Relaxed structures from a DFT study of these cases:
- methoxo(methyl)bis(methylcyclopentadienyl)hafnium adsorbed on a full inhibitor layer of aniline (bound by aniline + OH* → C6H6N* + H2O; 4.2 per nm²) on amorphous HfO2 with 6.7 OH per nm²
- the reaction [C6H6N]* + Hf(MeCp)2Me(OMe) → Me* + [C6H6N]Hf(MeCp)2(OMe) (Hf(MeCp)2Me(OMe) = methoxo(methyl)bis(methylcyclopentadienyl)hafnium) at a full inhibitor layer of aniline (bound by aniline + OH* → C6H6N* + H2O; 4.2 per nm²) on amorphous HfO2 with 6.7 OH per nm²
- the reaction O-H* + Hf(MeCp)2Me(OMe) → O-Hf(MeCp)2(OMe)* + CH4 (Hf(MeCp)2Me(OMe) = methoxo(methyl)bis(methylcyclopentadienyl)hafnium) at a full inhibitor layer of aniline (bound by aniline + OH* → C6H6N* + H2O; 4.2 per nm²) on amorphous HfO2 with 6.7 OH per nm²
- the reaction O-H* + Hf(MeCp)2Me(OMe) → O-Hf(MeCp)2Me* + MeOH (Hf(MeCp)2Me(OMe) = methoxo(methyl)bis(methylcyclopentadienyl)hafnium) at a full inhibitor layer of aniline (bound by aniline + OH* → C6H6N* + H2O; 4.2 per nm²) on amorphous HfO2 with 6.7 OH per nm²
- methoxo(methyl)bis(methylcyclopentadienyl)hafnium adsorbed on a full inhibitor layer of aniline (bound by aniline + OH* → C6H6N* + H2O; 4.2 per nm²), less one molecule per cell, on amorphous HfO2 with 6.7 OH per nm²
- the reaction O-H* + Hf(MeCp)2Me(OMe) → O-Hf(MeCp)2Me* + MeOH (Hf(MeCp)2Me(OMe) = methoxo(methyl)bis(methylcyclopentadienyl)hafnium) at a full inhibitor layer of aniline (bound by aniline + OH* → C6H6N* + H2O; 4.2 per nm²), less one molecule per cell, on amorphous HfO2 with 6.7 OH per nm²
- the reaction [C6H6N]* + Hf(MeCp)2Me(OMe) → Me* + [C6H6N]Hf(MeCp)2(OMe) (Hf(MeCp)2Me(OMe) = methoxo(methyl)bis(methylcyclopentadienyl)hafnium) at a full inhibitor layer of aniline (bound by aniline + OH* → C6H6N* + H2O; 4.2 per nm²), less one molecule per cell, on amorphous HfO2 with 6.7 OH per nm²
- the reaction O-H* + Hf(MeCp)2Me(OMe) → O-Hf(MeCp)2(OMe)* + CH4 (Hf(MeCp)2Me(OMe) = methoxo(methyl)bis(methylcyclopentadienyl)hafnium) at a full inhibitor layer of aniline (bound by aniline + OH* → C6H6N* + H2O; 4.2 per nm²), less one molecule per cell, on amorphous HfO2 with 6.7 OH per nm²

They can include metastable forms and reference structures, such as a clean host or a free molecule. Learned potentials proposed many of the starting structures, and made any amorphous part.

A slab (C25H36Hf28N4O58), relaxed in r2SCAN+rVV10 with the first 49 atoms held:
151
Lattice="11.0452 0 0 -0.3012 10.8186 0 0 0 35" pbc="T T F"
H 3.936 6.808 6
O 4.147 7.473 6.655
H 0.503 1.544 7.021
H 2.618 3.776 7.005
O 1.034 0.885 7.479
O 1.971 3.436 7.627
H 6.892 8.544 7.691
O 1.544 9.102 7.869
O 9.528 8.735 8.066
Hf 3.057 7.979 8.209
H 4.377 10.627 8.22
O 2.018 6.307 8.3
O 4.565 9.685 8.311
O 6.901 8.257 8.61
Hf -0.088 9.996 8.559
O 10.165 4.413 8.75
Hf 2.333 1.742 8.914
O 4.261 1.958 8.916
Hf 1.026 4.792 8.981
H 6.879 6.044 8.958
O 9.872 0.572 9.287
O 6.962 5.309 9.578
O 7.571 2.533 9.751
Hf 8.725 8.243 9.782
O 1.72 0.124 9.932
Hf 5.617 9.168 10.042
O 1.548 3.061 10.13
Hf 8.717 4.309 10.109
O 3.958 7.954 10.117
Hf 5.618 2.347 10.356
O 9.403 6.454 10.389
O 10.53 9.066 10.431
O 5.564 0.263 10.567
Hf 8.797 1.012 10.78
O 7.66 9.826 10.836
O 0.983 5.385 10.872
O 5.046 4.194 10.951
O 6.887 7.56 10.973
O 9.74 2.813 11.216
Hf 6.206 5.764 11.69
O 1.466 8.172 11.661
Hf 0.733 10.249 11.7
Hf -0.152 6.857 11.828
Hf 0.517 3.438 11.92
O 7.726 4.499 11.956
O 4.279 2.079 12.061
O 6.846 1.814 12.203
Hf 3.387 7.977 12.179
O 5.192 9.052 12.168
O 9.965 0.188 12.26
O 1.003 1.493 12.349
O 4.176 6.126 12.348
Hf 5.154 0.294 12.646
O 10.277 5.035 12.582
O 2.791 10.185 12.556
Hf 4.046 3.957 12.814
O 9.396 8.112 12.796
Hf 7.374 8.689 12.761
O 2.073 4.03 13.152
O 6.745 6.887 13.476
O 6.699 10.459 13.513
Hf 7.48 3.153 13.567
O 5.808 4.335 13.608
O 0.434 9.919 13.723
O 0.372 6.868 13.903
Hf 10.776 1.07 13.983
O -0.051 3.151 14.19
O 8.85 1.751 14.296
O 3.002 8.106 14.261
O 4.455 0.041 14.566
Hf 10.234 5.144 14.563
O 3.876 2.826 14.811
O 8.288 4.698 14.823
Hf 10.144 8.615 14.752
Hf 2.222 10.076 14.776
O 7.922 8.746 14.892
O 6.497 1.908 14.958
H 5.7 4.962 14.983
O 1.578 1.232 15.08
Hf 1.876 3.346 15.097
Hf 7.899 0.154 15.176
O 3.219 5.255 15.184
Hf 7.478 6.658 15.388
Hf 1.892 6.801 15.363
O 9.615 10.54 15.376
O 9.493 6.822 15.592
O 0.756 5.015 15.793
O 0.943 8.64 15.835
Hf 4.854 1.495 15.913
O 5.817 5.387 15.908
O 6.523 0.149 16.725
H 7.565 3.497 16.651
N 3.112 10.684 16.864
Hf 4.169 4.854 16.99
O 2.58 3.443 17.142
H 3.88 10.049 17.094
H 0.85 0.546 17.233
N 6.93 7.369 17.291
N 2.792 6.717 17.379
H 3.515 7.44 17.421
H 9.462 8.161 17.521
H 6.307 10.404 17.515
N 5.165 2.896 17.691
C 7.589 3.294 17.711
H 6.083 6.963 17.675
H 2.182 2.954 17.874
H 9.682 3.709 17.876
C 2.817 0.305 18.063
C 1.473 0.699 18.104
H 0.664 5.272 18.078
C 7.411 8.34 18.142
C 8.765 8.717 18.137
H 4.475 2.585 18.376
C 6.41 2.955 18.378
C 8.781 3.422 18.412
C 1.972 6.916 18.519
C 0.873 6.085 18.763
C 4.854 5.616 18.995
C 9.243 9.691 18.997
H 10.301 9.915 18.985
H 5.524 8.689 19.13
C 6.566 8.993 19.069
H 4.619 0.133 19.232
C 3.578 0.447 19.237
H 10.942 1.576 19.248
H 3.065 8.627 19.218
C 0.94 1.279 19.251
H 5.877 5.344 19.271
H 4.662 6.629 19.353
C 2.219 7.972 19.398
H 4.196 4.981 19.623
C 6.464 2.727 19.756
C 8.826 3.212 19.787
C 0.036 6.334 19.843
C 7.057 9.969 19.93
C 8.397 10.337 19.894
H 10.212 5.705 19.994
H 5.551 2.484 20.29
H 9.753 3.33 20.334
C 3.031 1.003 20.386
C 1.712 1.448 20.396
C 7.658 2.857 20.451
C 1.386 8.21 20.481
H 9.078 0.281 20.561
H 6.384 10.445 20.635
C 0.284 7.393 20.709
H 1.594 9.048 21.137
H 3.642 1.097 21.277
H 1.289 1.896 21.286
H 7.671 2.693 21.523
H 10.66 7.591 21.537

A slab (C38H54Hf29N4O60), relaxed in r2SCAN+rVV10 with the first 49 atoms held:
185
Lattice="11.0452 0 0 -0.3012 10.8186 0 0 0 32.5" pbc="T T F"
H 3.936 6.808 6
O 4.147 7.473 6.655
H 0.503 1.544 7.021
H 2.618 3.776 7.005
O 1.034 0.885 7.479
O 1.971 3.436 7.627
H 6.892 8.544 7.691
O 1.544 9.102 7.87
O 9.528 8.735 8.066
Hf 3.057 7.979 8.209
H 4.377 10.627 8.22
O 2.018 6.307 8.3
O 4.565 9.685 8.312
O 6.901 8.257 8.61
Hf -0.088 9.996 8.559
O 10.165 4.413 8.75
Hf 2.333 1.742 8.914
O 4.261 1.958 8.916
Hf 1.026 4.792 8.981
H 6.879 6.044 8.958
O 9.872 0.572 9.287
O 6.962 5.309 9.578
O 7.571 2.533 9.751
Hf 8.725 8.243 9.782
O 1.72 0.124 9.932
Hf 5.617 9.168 10.042
O 1.548 3.061 10.13
Hf 8.717 4.309 10.109
O 3.958 7.954 10.117
Hf 5.618 2.347 10.356
O 9.403 6.454 10.389
O 10.53 9.066 10.431
O 5.564 0.263 10.567
Hf 8.797 1.012 10.78
O 7.66 9.826 10.836
O 0.983 5.385 10.872
O 5.046 4.194 10.951
O 6.887 7.56 10.973
O 9.74 2.813 11.216
Hf 6.206 5.764 11.69
O 1.466 8.172 11.661
Hf 0.733 10.249 11.7
Hf -0.152 6.857 11.828
Hf 0.517 3.438 11.92
O 7.726 4.499 11.956
O 4.279 2.079 12.061
O 6.846 1.814 12.203
Hf 3.387 7.977 12.179
O 5.192 9.052 12.168
O 9.966 0.187 12.263
O 1 1.494 12.353
O 4.178 6.126 12.354
Hf 5.156 0.297 12.646
O 10.285 5.038 12.593
O 2.789 10.193 12.552
Hf 4.043 3.953 12.818
O 9.397 8.109 12.803
Hf 7.371 8.689 12.763
O 2.068 4.026 13.145
O 6.749 6.885 13.479
O 6.702 10.459 13.514
Hf 7.482 3.154 13.565
O 5.81 4.336 13.61
O 0.439 9.91 13.729
O 0.386 6.871 13.909
Hf 10.778 1.071 13.988
O -0.05 3.157 14.212
O 2.983 8.111 14.24
O 8.852 1.755 14.303
O 4.458 0.039 14.561
Hf 10.246 5.152 14.579
Hf 10.141 8.614 14.75
O 3.871 2.812 14.783
O 8.294 4.71 14.817
Hf 2.23 10.091 14.774
O 6.491 1.907 14.947
O 7.917 8.742 14.896
H 5.724 4.943 14.985
O 1.58 1.225 15.079
Hf 1.874 3.358 15.1
Hf 7.895 0.159 15.178
O 3.18 5.205 15.175
Hf 7.477 6.659 15.392
Hf 1.902 6.829 15.372
O 9.614 10.536 15.369
O 9.494 6.829 15.607
O 0.754 5.039 15.835
Hf 4.845 1.502 15.913
O 5.834 5.381 15.908
O 0.948 8.622 15.869
H 7.597 3.474 16.575
O 6.513 0.167 16.715
N 3.123 10.681 16.852
Hf 4.152 4.9 16.963
O 2.623 3.415 17.117
O 3.106 6.773 17.102
H 3.873 10.015 17.053
H 0.908 0.678 17.272
N 6.924 7.357 17.322
H 9.385 8.339 17.388
H 6.273 10.42 17.505
C 7.634 3.316 17.641
N 5.215 2.917 17.658
H 6.057 6.986 17.7
H 9.728 3.742 17.765
H 2.224 2.986 17.885
H 3.108 7.307 17.907
C 8.683 8.872 18.018
C 2.858 0.277 18.077
C 7.364 8.394 18.111
C 1.538 0.741 18.151
C 6.459 3 18.331
C 8.833 3.473 18.32
H 4.528 2.634 18.36
H 0.238 7.382 18.612
H 10.164 10.233 18.705
C 9.13 9.926 18.795
H 0.376 5.628 18.873
N 4.531 5.398 18.966
C 6.52 9.033 19.049
H 9.853 6.444 19.073
C 3.637 0.326 19.244
C -0.111 6.547 19.237
H 5.508 8.663 19.182
H 4.354 10.769 19.214
C 1.045 1.284 19.335
H 5.316 4.814 19.253
H 0.018 1.636 19.361
H 2.352 6.974 19.426
C 6.53 2.83 19.721
C 8.894 3.32 19.702
C 8.285 10.553 19.704
C 6.982 10.085 19.832
C 4.359 6.357 19.954
C 3.232 7.193 20.016
H 9.827 3.477 20.231
H 8.939 0.558 20.31
H 5.627 2.582 20.273
C 3.131 0.849 20.426
C 7.734 2.992 20.394
C 1.833 1.347 20.48
O 0.192 6.779 20.574
H 6.311 10.535 20.557
H 8.697 8.134 20.78
H 8.412 5.478 20.931
H 6.2 5.866 20.942
C 5.342 6.528 20.943
C 3.159 8.224 20.945
H 2.27 8.841 20.965
H 1.521 4.329 21.061
H 3.754 0.86 21.314
H 1.443 1.762 21.401
H 7.759 2.869 21.472
C 8.671 7.554 21.69
C 8.521 6.149 21.769
C 5.254 7.538 21.883
C 4.176 8.422 21.871
C 1.317 4.562 22.096
H 10.477 3.444 22.519
Hf 10.844 6.546 22.455
H 2.956 5.977 22.597
H 6.046 7.642 22.616
H 4.105 9.219 22.602
H 9.297 10.112 22.578
H 0.448 9.279 22.737
C 0.201 4.127 22.848
C 2.067 5.442 22.9
C 8.815 8.067 22.995
C 8.557 5.786 23.135
H 1.83 8.341 23.301
C 0.741 8.398 23.321
C 8.851 9.509 23.37
H 8.47 4.786 23.531
H 7.832 9.876 23.528
C 8.771 6.962 23.889
C 0.296 4.717 24.14
C 1.45 5.526 24.178
H 9.413 9.679 24.288
H 0.446 8.59 24.358
H 10.651 4.57 24.958
H 8.864 7.023 24.965
H 2.569 7.121 25.073
C 1.988 6.247 25.368
H 2.648 5.589 25.94
H 1.191 6.578 26.035

A slab (C38H54Hf29N4O60), relaxed in r2SCAN+rVV10 with the first 49 atoms held:
185
Lattice="11.0452 0 0 -0.3012 10.8186 0 0 0 32.5" pbc="T T F"
H 3.936 6.808 6
O 4.147 7.473 6.655
H 0.503 1.544 7.021
H 2.618 3.776 7.005
O 1.034 0.885 7.479
O 1.971 3.436 7.627
H 6.892 8.544 7.691
O 1.544 9.102 7.87
O 9.528 8.735 8.066
Hf 3.057 7.979 8.209
H 4.377 10.627 8.22
O 2.018 6.307 8.3
O 4.565 9.685 8.312
O 6.901 8.257 8.61
Hf -0.088 9.996 8.559
O 10.165 4.413 8.75
Hf 2.333 1.742 8.914
O 4.261 1.958 8.916
Hf 1.026 4.792 8.981
H 6.879 6.044 8.958
O 9.872 0.572 9.287
O 6.962 5.309 9.578
O 7.571 2.533 9.751
Hf 8.725 8.243 9.782
O 1.72 0.124 9.932
Hf 5.617 9.168 10.042
O 1.548 3.061 10.13
Hf 8.717 4.309 10.109
O 3.958 7.954 10.117
Hf 5.618 2.347 10.356
O 9.403 6.454 10.389
O 10.53 9.066 10.431
O 5.564 0.263 10.567
Hf 8.797 1.012 10.78
O 7.66 9.826 10.836
O 0.983 5.385 10.872
O 5.046 4.194 10.951
O 6.887 7.56 10.973
O 9.74 2.813 11.216
Hf 6.206 5.764 11.69
O 1.466 8.172 11.661
Hf 0.733 10.249 11.7
Hf -0.152 6.857 11.828
Hf 0.517 3.438 11.92
O 7.726 4.499 11.956
O 4.279 2.079 12.061
O 6.846 1.814 12.203
Hf 3.387 7.977 12.179
O 5.192 9.052 12.168
O 9.966 0.188 12.264
O 1.001 1.494 12.355
O 4.178 6.126 12.354
Hf 5.155 0.296 12.648
O 10.284 5.037 12.592
O 2.79 10.194 12.554
Hf 4.043 3.951 12.818
O 9.398 8.109 12.803
Hf 7.372 8.689 12.762
O 2.069 4.027 13.146
O 6.749 6.887 13.478
O 6.701 10.458 13.512
Hf 7.481 3.155 13.565
O 5.808 4.336 13.613
O 0.438 9.911 13.73
O 0.387 6.87 13.905
Hf 10.779 1.071 13.99
O -0.048 3.156 14.214
O 2.987 8.112 14.239
O 8.852 1.758 14.303
O 4.459 0.039 14.565
Hf 10.246 5.151 14.577
O 3.87 2.809 14.787
O 8.294 4.709 14.815
Hf 10.14 8.617 14.753
Hf 2.23 10.093 14.776
O 6.489 1.904 14.946
O 7.919 8.745 14.896
H 5.718 4.952 14.984
O 1.58 1.223 15.083
Hf 1.875 3.357 15.104
Hf 7.895 0.161 15.175
O 3.181 5.204 15.178
Hf 7.481 6.66 15.39
Hf 1.901 6.829 15.364
O 9.613 10.539 15.374
O 9.497 6.829 15.6
O 0.755 5.04 15.833
Hf 4.846 1.502 15.918
O 5.829 5.391 15.906
O 0.949 8.62 15.867
H 7.581 3.459 16.542
O 6.526 0.169 16.724
N 3.126 10.677 16.858
Hf 4.151 4.909 16.965
O 2.621 3.423 17.121
O 3.094 6.778 17.104
H 3.878 10.013 17.059
H 0.896 0.628 17.284
N 6.944 7.35 17.32
H 9.462 8.207 17.492
H 6.299 10.419 17.513
C 7.628 3.323 17.611
N 5.21 2.936 17.655
H 9.729 3.717 17.703
H 6.049 7.025 17.672
H 2.22 3.009 17.895
H 3.067 7.307 17.912
C 2.861 0.281 18.081
C 7.414 8.358 18.133
C 8.76 8.766 18.101
C 1.534 0.728 18.153
C 6.458 3.033 18.319
C 8.835 3.477 18.273
H 4.528 2.658 18.363
C 9.218 9.796 18.905
H 10.266 10.064 18.858
N 4.503 5.414 18.98
C 6.564 9.031 19.038
H 5.53 8.706 19.123
C 3.643 0.362 19.245
H 4.364 10.815 19.22
C 1.045 1.307 19.322
H 0.016 1.648 19.344
H 5.345 4.919 19.274
H 2.137 6.652 19.387
C 6.539 2.893 19.711
C 8.909 3.346 19.655
C 8.366 10.459 19.781
C 4.207 6.36 19.948
C 7.038 10.052 19.853
C 2.955 7.006 20.006
H 9.855 3.475 20.164
H 5.638 2.668 20.276
H 9.029 0.451 20.401
C 3.142 0.926 20.411
C 7.753 3.052 20.368
C 1.845 1.428 20.455
H 6.36 10.533 20.551
H 10.614 7.645 20.723
H 0.577 5.054 20.851
H 6.138 6.239 20.896
C 5.167 6.726 20.911
C 2.73 8.044 20.904
H 1.769 8.546 20.901
H 8.847 5.662 21.084
H 3.775 0.978 21.29
H 1.46 1.894 21.355
H 7.786 2.944 21.448
C 9.955 7.535 21.572
C 9 6.498 21.751
C 4.92 7.737 21.824
C 3.71 8.429 21.81
C 0.686 4.758 21.884
H 9.899 3.535 22.286
H 10.097 10.552 22.306
H 0.556 9.647 22.436
H 2.601 5.732 22.473
H 5.7 8.007 22.528
H 3.526 9.238 22.505
C 10.83 3.957 22.632
C 9.821 8.459 22.641
C 1.76 5.107 22.738
C 10.587 9.725 22.829
C 8.323 6.74 22.958
H 7.561 6.117 23.403
C 8.834 7.949 23.508
Hf 10.726 6.263 23.599
C 0.309 3.823 23.938
H 10.656 9.985 23.886
C 1.534 4.527 24.009
O 0.882 7.503 24.448
H 8.536 8.394 24.446
H 2.938 7.606 24.491
H 10.892 3.283 24.75
H 2.082 9.134 24.772
H 3.266 5.292 25.008
C 2.051 8.053 24.956
C 2.418 4.638 25.208
H 8.907 4.863 25.353
H 2.811 3.66 25.496
C 9.665 5.641 25.493
H 9.163 6.501 25.948
H 2.11 7.892 26.039
H 1.881 5.04 26.07
H 10.38 5.257 26.229

A slab (C24H34Hf28N4O59), relaxed in r2SCAN+rVV10 with the first 49 atoms held:
149
Lattice="11.0452 0 0 -0.3012 10.8186 0 0 0 30" pbc="T T F"
H 3.936 6.808 6
O 4.147 7.473 6.655
H 0.503 1.544 7.021
H 2.618 3.776 7.005
O 1.034 0.885 7.479
O 1.971 3.436 7.627
H 6.892 8.544 7.691
O 1.544 9.102 7.87
O 9.528 8.735 8.066
Hf 3.057 7.979 8.209
H 4.377 10.627 8.22
O 2.018 6.307 8.3
O 4.565 9.685 8.312
O 6.901 8.257 8.61
Hf -0.088 9.996 8.559
O 10.165 4.413 8.75
Hf 2.333 1.742 8.914
O 4.261 1.958 8.916
Hf 1.026 4.792 8.981
H 6.879 6.044 8.958
O 9.872 0.572 9.287
O 6.962 5.309 9.578
O 7.571 2.533 9.751
Hf 8.725 8.243 9.782
O 1.72 0.124 9.932
Hf 5.617 9.168 10.042
O 1.548 3.061 10.13
Hf 8.717 4.309 10.109
O 3.958 7.954 10.117
Hf 5.618 2.347 10.356
O 9.403 6.454 10.389
O 10.53 9.066 10.431
O 5.564 0.263 10.567
Hf 8.797 1.012 10.78
O 7.66 9.826 10.836
O 0.983 5.385 10.872
O 5.046 4.194 10.951
O 6.887 7.56 10.973
O 9.74 2.813 11.216
Hf 6.206 5.764 11.69
O 1.466 8.172 11.661
Hf 0.733 10.249 11.7
Hf -0.152 6.857 11.828
Hf 0.517 3.438 11.92
O 7.726 4.499 11.956
O 4.279 2.079 12.061
O 6.846 1.814 12.203
Hf 3.387 7.977 12.179
O 5.192 9.052 12.168
O 9.966 0.186 12.263
O 1 1.493 12.352
O 4.178 6.126 12.353
Hf 5.155 0.297 12.647
O 10.283 5.037 12.591
O 2.79 10.193 12.554
Hf 4.044 3.953 12.818
O 9.397 8.109 12.802
Hf 7.373 8.69 12.761
O 2.07 4.026 13.144
O 6.75 6.887 13.478
O 6.701 10.459 13.512
Hf 7.481 3.154 13.568
O 5.809 4.337 13.614
O 0.438 9.911 13.729
O 0.386 6.869 13.906
Hf 10.778 1.07 13.987
O -0.049 3.155 14.208
O 2.989 8.111 14.241
O 8.853 1.755 14.299
O 4.462 0.041 14.565
Hf 10.245 5.149 14.576
O 3.873 2.811 14.789
O 8.294 4.706 14.82
Hf 10.142 8.617 14.752
Hf 2.232 10.091 14.773
O 7.92 8.745 14.896
O 6.497 1.909 14.957
H 5.718 4.951 14.985
O 1.58 1.225 15.076
Hf 1.875 3.355 15.099
Hf 7.896 0.16 15.176
O 3.185 5.208 15.173
Hf 7.481 6.659 15.388
Hf 1.899 6.827 15.365
O 9.614 10.538 15.375
O 9.496 6.829 15.601
O 0.754 5.035 15.829
Hf 4.85 1.504 15.921
O 5.829 5.391 15.907
O 0.948 8.622 15.863
H 7.619 3.481 16.625
O 6.526 0.164 16.725
N 3.121 10.677 16.852
Hf 4.152 4.905 16.963
H 3.867 10.005 17.048
O 2.62 3.42 17.115
O 3.051 6.756 17.126
H 0.911 0.7 17.25
N 6.932 7.351 17.313
H 9.446 8.223 17.499
H 6.29 10.411 17.51
N 5.207 2.926 17.659
C 7.625 3.352 17.697
H 6.028 7.033 17.65
H 2.211 3.013 17.889
H 9.708 3.81 17.875
H 2.947 7.221 17.966
C 2.841 0.249 18.077
C 1.529 0.74 18.138
C 7.395 8.35 18.138
C 8.738 8.767 18.114
H 4.509 2.656 18.354
C 6.435 3.039 18.36
C 8.8 3.543 18.41
C 9.188 9.789 18.935
H 10.234 10.064 18.893
N 4.471 5.41 18.981
H 5.508 8.666 19.13
C 6.538 9.004 19.051
H 4.306 10.672 19.241
C 3.596 0.248 19.262
C 1.03 1.28 19.319
H 0.012 1.657 19.334
H 5.361 5.024 19.298
H 1.913 6.102 19.331
C 6.467 2.899 19.755
C 8.822 3.424 19.796
C 8.328 10.438 19.816
C 7.002 10.021 19.878
C 3.973 6.263 19.955
C 2.606 6.598 20.004
H 5.55 2.653 20.283
H 8.985 0.423 20.447
C 3.082 0.766 20.442
H 9.737 3.596 20.351
C 1.801 1.309 20.477
C 7.647 3.092 20.461
H 6.317 10.496 20.573
H 5.868 6.57 20.924
C 4.813 6.823 20.934
C 2.124 7.506 20.94
H 1.068 7.753 20.942
H 3.691 0.747 21.339
H 1.405 1.728 21.393
H 7.643 2.991 21.541
C 4.319 7.71 21.877
C 2.975 8.075 21.878
H 4.996 8.129 22.613
H 2.595 8.779 22.607

A slab (C38H54Hf29N4O60), relaxed in r2SCAN+rVV10 with the first 49 atoms held:
185
Lattice="11.0452 0 0 -0.3012 10.8186 0 0 0 32.5" pbc="T T F"
H 3.936 6.808 6
O 4.147 7.473 6.655
H 0.503 1.544 7.021
H 2.618 3.776 7.005
O 1.034 0.885 7.479
O 1.971 3.436 7.627
H 6.892 8.544 7.691
O 1.544 9.102 7.869
O 9.528 8.735 8.066
Hf 3.057 7.979 8.209
H 4.377 10.627 8.22
O 2.018 6.307 8.3
O 4.565 9.685 8.312
O 6.901 8.257 8.61
Hf -0.088 9.996 8.559
O 10.165 4.413 8.75
Hf 2.333 1.742 8.914
O 4.261 1.958 8.916
Hf 1.026 4.792 8.981
H 6.879 6.044 8.958
O 9.872 0.572 9.287
O 6.962 5.309 9.578
O 7.571 2.533 9.751
Hf 8.725 8.243 9.782
O 1.72 0.124 9.932
Hf 5.617 9.168 10.042
O 1.548 3.061 10.13
Hf 8.717 4.309 10.109
O 3.958 7.954 10.117
Hf 5.618 2.347 10.356
O 9.403 6.454 10.389
O 10.53 9.066 10.431
O 5.564 0.263 10.567
Hf 8.797 1.012 10.78
O 7.66 9.826 10.836
O 0.983 5.385 10.872
O 5.046 4.194 10.951
O 6.887 7.56 10.973
O 9.74 2.813 11.216
Hf 6.206 5.764 11.69
O 1.466 8.172 11.661
Hf 0.733 10.249 11.7
Hf -0.152 6.857 11.828
Hf 0.517 3.438 11.92
O 7.726 4.499 11.956
O 4.279 2.079 12.061
O 6.846 1.814 12.203
Hf 3.387 7.977 12.179
O 5.192 9.052 12.168
O 9.962 0.181 12.258
O 0.999 1.505 12.374
O 4.146 6.129 12.37
O 10.301 5.043 12.62
O 2.782 10.18 12.555
Hf 5.17 0.314 12.655
Hf 4.029 3.947 12.762
O 9.391 8.099 12.762
Hf 7.369 8.716 12.759
O 2.056 4.108 13.206
O 5.791 4.379 13.537
O 6.73 6.899 13.468
O 6.655 10.468 13.543
Hf 7.437 3.167 13.606
O 0.415 9.902 13.733
O 0.363 6.904 13.943
Hf 10.711 1.041 13.992
O -0.086 3.128 14.23
O 8.795 1.715 14.302
O 3.003 8.118 14.264
O 4.375 0.247 14.528
Hf 10.303 5.156 14.596
O 3.845 3.057 14.719
Hf 10.092 8.586 14.725
Hf 2.247 10.12 14.732
O 8.348 4.66 14.803
O 7.971 8.779 14.808
O 6.416 2.005 14.987
O 1.539 1.19 15.073
Hf 1.856 3.209 15.09
Hf 7.845 0.152 15.216
H 5.661 4.734 15.219
Hf 7.373 6.578 15.335
O 9.594 10.534 15.413
Hf 1.921 6.959 15.504
O 9.43 6.808 15.622
O 1.001 5.018 15.715
O 0.963 8.64 15.904
Hf 4.733 1.669 15.976
O 5.885 5.224 16.042
O 6.368 0.166 16.645
O 3.314 6.336 16.732
H 7.697 3.041 16.812
H 5.373 7.565 16.784
N 6.379 7.722 16.792
N 3.102 10.726 16.786
H 3.914 10.124 16.945
O 2.87 3.097 16.979
H 0.728 0.06 17.061
H 6.085 10.441 17.455
Hf 4.385 4.919 17.736
H 8.862 7.9 17.695
C 7.713 2.666 17.829
H 2.4 2.754 17.752
H 9.847 2.476 17.906
N 5.261 2.714 17.876
H 0.749 6.272 17.914
C 1.271 0.013 17.994
H -0.001 7.874 18.042
C 6.77 8.318 17.959
C 2.366 10.781 17.998
H 6.877 5.198 18.265
C 8.122 8.35 18.345
H 4.544 2.42 18.545
C 8.915 2.358 18.453
C 6.505 2.495 18.519
H 0.718 3.836 18.573
C 0.171 6.934 18.571
H 4.782 8.829 18.594
H 10.249 6.456 18.741
N 6.065 5.501 18.799
C 5.837 8.89 18.847
H 2.93 7.708 19.149
H 10.227 10.737 19.141
C 0.263 10.733 19.183
C 3.024 10.754 19.235
H 4.107 10.78 19.258
O 3.393 4.958 19.379
C 0.76 3.645 19.637
C 8.498 8.83 19.59
C 8.942 1.918 19.774
C 6.541 2.076 19.847
H 2.53 2.307 19.892
C 0.897 7.176 19.851
H 9.538 8.767 19.885
H 8.197 4.469 19.974
C 2.25 7.576 19.977
C 6.44 5.687 20.114
C 6.232 9.404 20.075
H 9.884 1.712 20.262
C 1.711 2.856 20.327
H 5.616 1.99 20.41
H 10.106 4.849 20.382
C 0.92 10.606 20.398
C 2.307 10.647 20.418
C 7.749 1.794 20.468
C 7.562 9.363 20.467
C -0.11 4.202 20.595
C 7.619 5.116 20.623
H 4.784 6.926 20.597
H 5.483 9.809 20.749
Hf 2.098 5.273 20.865
C 5.677 6.467 20.988
C 0.357 7.107 21.166
C 2.549 7.709 21.346
H 0.358 10.494 21.318
H 10.384 6.842 21.412
H 7.862 9.726 21.442
H 2.841 10.591 21.359
H 7.743 1.496 21.509
C 1.436 2.915 21.71
H 3.499 7.988 21.772
C 0.318 3.775 21.87
C 8.012 5.329 21.937
C 1.378 7.414 22.083
H 6.301 3.6 22.346
H 8.909 4.848 22.307
C 6.087 6.701 22.289
H 3.182 2.01 22.58
C 2.123 2.157 22.794
O 5.938 2.849 22.836
H 10.931 4.056 22.82
H 3.887 4.189 22.753
C 3.199 5.037 22.806
C 7.256 6.135 22.785
H 1.661 1.173 22.912
H 5.492 7.343 22.93
H 3.779 5.916 23.079
H 1.296 7.401 23.159
H 2.505 4.843 23.633
H 2.045 2.676 23.749
H 7.571 6.314 23.806
C 6.024 3.154 24.219
H 7.059 3.332 24.533
H 5.419 4.029 24.48
H 5.64 2.289 24.76
